Relaxed crystal structures

AgAsO3 (C2/m), relaxed in r2SCAN:
{"group": "C2/m", "cell": {"a": 4.998, "b": 8.443, "c": 6.243, "beta": 112.31}, "sites": [["Ag", "4i", 0.21, 0, 0.4165], ["As", "4g", 0, 0.3299, 0], ["O", "4i", 0.3041, 0, 0.8195], ["O", "8j", 0.2218, 0.3085, 0.8219]]}
